Relaxed structures from a DFT study of the C11b WSi2(110) / 4 atomic planes of rock-salt TiN(001) / C11b WSi2(110) junction

They can include metastable forms and reference structures, such as a clean host or a free molecule. Learned potentials proposed many of the starting structures, and made any amorphous part.

One of the parted halves (48 N, 60 Si, 48 Ti and 30 W atoms), relaxed in r2SCAN with the first 36 atoms held:
186
Lattice="9.0121 0 0 -2.5571 11.841 0 0 0 43" pbc="T T F"
Si 1.418 0.41 6.5
Si 5.924 0.41 6.5
W 3.648 1.732 6.5
W 8.154 1.732 6.5
Si 1.371 3.053 6.5
Si 5.877 3.053 6.5
Si -0.936 4.357 6.5
Si 3.57 4.357 6.5
W 1.293 5.679 6.5
W 5.799 5.679 6.5
Si -0.983 7 6.5
Si 3.523 7 6.5
Si 1.216 8.304 6.5
Si 5.722 8.304 6.5
W -1.061 9.626 6.5
W 3.445 9.626 6.5
Si 1.168 10.947 6.5
Si 5.675 10.947 6.5
Si 2.548 1.08 8.771
Si 7.054 1.08 8.771
Si 0.241 2.384 8.771
Si 4.747 2.384 8.771
W 2.471 3.705 8.771
W 6.977 3.705 8.771
Si 0.194 5.027 8.771
Si 4.7 5.027 8.771
Si 2.393 6.331 8.771
Si 6.899 6.331 8.771
W 0.116 7.652 8.771
W 4.622 7.652 8.771
Si 2.346 8.974 8.771
Si 6.852 8.974 8.771
Si 0.038 10.278 8.771
Si 4.544 10.278 8.771
W -2.238 11.599 8.771
W 2.268 11.599 8.771
Si 1.424 0.414 11.038
Si 5.928 0.416 11.04
W 3.649 1.73 11.024
W 8.159 1.738 11.036
Si 1.365 3.05 11.029
Si 5.88 3.056 11.041
W 1.282 5.689 11.037
W 5.803 5.681 11.034
Si -0.989 6.993 11.043
Si 3.513 6.998 11.027
Si 1.21 8.304 11.039
Si 5.729 8.309 11.032
W -1.055 9.617 11.039
W 3.444 9.624 11.023
Si 1.159 10.946 11.046
Si 5.676 10.947 11.039
Si -0.927 4.36 11.056
Si 3.572 4.359 11.057
Si 2.52 1.093 13.314
Si 7.056 1.086 13.317
Si 0.28 2.395 13.338
Si 4.77 2.38 13.3
W 2.472 3.736 13.253
W 6.973 3.737 13.32
Si 4.696 5.026 13.315
Si 2.376 6.316 13.316
Si 6.893 6.335 13.337
W 0.101 7.644 13.34
W 4.629 7.644 13.271
Si 2.324 8.982 13.274
Si 6.855 8.972 13.336
Si 4.556 10.3 13.291
W -2.226 11.564 13.283
W 2.265 11.598 13.282
Si 0.208 5.007 13.395
Si 0.03 10.285 13.371
W 3.646 1.716 15.429
Si 3.492 7.077 15.449
W 3.434 9.639 15.402
W 8.212 1.733 15.454
Si 3.567 4.257 15.497
Si 1.228 8.355 15.527
Si 5.631 8.38 15.513
Si 1.418 0.422 15.625
Si 5.959 0.38 15.597
Si 5.88 3.081 15.618
Si 8.072 4.338 15.633
W 5.715 5.71 15.568
Si -1.005 6.92 15.614
Si 1.179 10.972 15.602
Si 5.664 10.99 15.591
W 1.315 5.737 15.72
W -1.071 9.559 15.742
Si 1.438 2.998 16.115
Ti 6.078 1.684 17.853
Ti 0.288 7.576 17.903
Ti 6.449 7.567 17.852
N 1.743 6.065 18.005
N -1.103 9.164 18.023
Ti -0.015 1.606 18.124
Ti 3.129 1.673 18.057
N 1.601 3.093 18.065
Ti 3.336 4.764 18.095
N 4.84 6.122 18.062
Ti 3.413 7.749 18.09
Ti 3.438 10.643 18.074
N 1.558 0.229 18.249
Ti 0.157 4.616 18.178
Ti 6.283 4.583 18.151
N 1.868 9.082 18.242
Ti 6.404 10.542 18.231
Ti 0.46 10.563 18.222
N 4.55 0.195 18.336
N 7.509 0.175 18.303
N 7.65 3.137 18.34
N 4.678 3.197 18.292
N -1.2 6.101 18.288
N 4.938 9.095 18.261
N 0.227 4.637 20.245
N 3.227 4.652 20.201
Ti 1.782 6.138 20.219
N 0.338 7.603 20.208
N 3.344 7.6 20.21
N 6.354 7.601 20.23
Ti 1.561 0.234 20.328
Ti 4.566 0.228 20.337
N 0.093 1.673 20.282
N 3.108 1.689 20.271
N 6.104 1.681 20.317
Ti 1.653 3.133 20.31
Ti 4.653 3.146 20.291
Ti 7.65 3.127 20.344
N 6.226 4.642 20.27
Ti -1.209 6.14 20.307
Ti 4.826 6.156 20.282
Ti -1.12 9.039 20.299
Ti 1.899 9.073 20.283
Ti 4.893 9.067 20.305
N 0.433 10.555 20.266
N 3.441 10.56 20.281
N 6.452 10.556 20.271
Ti 7.526 0.201 20.352
Ti 3.34 7.611 22.341
N 1.551 0.199 22.441
Ti 0.097 1.68 22.415
Ti 3.118 1.686 22.419
N 1.667 3.165 22.405
N 4.667 3.163 22.434
Ti 0.222 4.646 22.371
Ti 3.226 4.643 22.356
Ti 6.228 4.639 22.398
N -1.224 6.122 22.413
N 1.782 6.125 22.361
N 4.784 6.124 22.389
Ti 0.339 7.599 22.39
Ti 6.343 7.592 22.403
N -1.115 9.076 22.389
N 1.888 9.08 22.418
N 4.896 9.08 22.427
Ti 0.442 10.559 22.385
Ti 3.439 10.555 22.43
Ti 6.45 10.557 22.38
N 4.557 0.203 22.462
N 7.554 0.2 22.463
Ti 6.105 1.684 22.459
N 7.669 3.159 22.46
Ti 1.552 0.201 24.416
Ti 4.554 0.198 24.443
Ti 7.56 0.197 24.44
Ti 1.667 3.17 24.392
Ti 4.666 3.168 24.427
Ti 7.671 3.164 24.436
Ti -1.218 6.129 24.4
Ti 1.78 6.12 24.367
Ti 4.78 6.12 24.381
Ti -1.114 9.079 24.386
Ti 1.882 9.07 24.405
Ti 4.896 9.076 24.409
N 3.332 7.595 24.548
N 0.108 1.682 24.596
N 3.108 1.684 24.598
N 6.112 1.683 24.624
N 0.227 4.647 24.566
N 3.22 4.648 24.552
N 6.223 4.646 24.583
N 0.336 7.598 24.567
N 6.339 7.599 24.578
N 0.441 10.556 24.578
N 3.445 10.553 24.603
N 6.45 10.555 24.578

One of the parted halves (60 Si and 30 W atoms), relaxed in r2SCAN with the first 36 atoms held:
90
Lattice="9.0121 0 0 -2.5571 11.841 0 0 0 43" pbc="T T F"
W 3.352 0.117 33.941
W 7.858 0.117 33.941
Si 1.075 1.439 33.941
Si 5.581 1.439 33.941
Si 3.274 2.743 33.941
Si 7.78 2.743 33.941
W 0.998 4.064 33.941
W 5.504 4.064 33.941
Si 3.227 5.386 33.941
Si 7.733 5.386 33.941
Si 0.92 6.69 33.941
Si 5.426 6.69 33.941
W -1.357 8.011 33.941
W 3.149 8.011 33.941
Si 0.873 9.333 33.941
Si 5.379 9.333 33.941
Si -1.435 10.637 33.941
Si 3.071 10.637 33.941
Si -0.055 0.769 36.212
Si 4.451 0.769 36.212
W 2.175 2.091 36.212
W 6.681 2.091 36.212
Si -0.102 3.412 36.212
Si 4.404 3.412 36.212
Si 2.097 4.716 36.212
Si 6.603 4.716 36.212
W -0.18 6.038 36.212
W 4.326 6.038 36.212
Si 2.05 7.359 36.212
Si 6.556 7.359 36.212
Si -0.257 8.663 36.212
Si 4.249 8.663 36.212
W 1.972 9.985 36.212
W 6.478 9.985 36.212
Si -0.305 11.306 36.212
Si 4.202 11.306 36.212
Si -0.094 0.749 27.093
Si 4.412 0.749 27.093
Si -0.064 3.431 27.094
Si 4.442 3.431 27.093
Si 2.058 4.696 27.093
Si 6.564 4.695 27.093
Si 2.088 7.378 27.093
Si 6.594 7.378 27.093
Si -0.297 8.643 27.093
Si 4.21 8.643 27.093
Si -0.267 11.325 27.093
Si 4.24 11.325 27.094
W 2.174 2.091 27.246
W 6.68 2.089 27.247
W -0.181 6.037 27.246
W 4.326 6.037 27.246
W 1.971 9.984 27.246
W 6.477 9.984 27.247
W 3.351 0.117 29.436
W 7.857 0.117 29.436
Si 1.073 1.437 29.381
Si 5.579 1.437 29.382
Si 3.275 2.743 29.381
Si 7.781 2.743 29.381
W 0.997 4.064 29.436
W 5.503 4.063 29.435
Si 3.225 5.384 29.381
Si 7.731 5.384 29.381
Si 0.921 6.69 29.381
Si 5.427 6.69 29.381
W -1.358 8.011 29.436
W 3.149 8.011 29.436
Si 0.871 9.331 29.381
Si 5.377 9.331 29.382
Si -1.434 10.637 29.382
Si 3.072 10.637 29.381
Si -0.048 0.773 31.669
Si 4.458 0.773 31.669
W 2.174 2.09 31.685
W 6.68 2.09 31.685
Si -0.109 3.408 31.669
Si 4.397 3.408 31.669
Si 2.104 4.72 31.669
Si 6.61 4.72 31.669
W -0.18 6.037 31.685
W 4.326 6.037 31.685
Si 2.042 7.355 31.669
Si 6.548 7.355 31.669
Si -0.251 8.667 31.669
Si 4.255 8.667 31.669
W 1.972 9.984 31.685
W 6.478 9.984 31.685
Si -0.312 11.302 31.669
Si 4.194 11.302 31.669
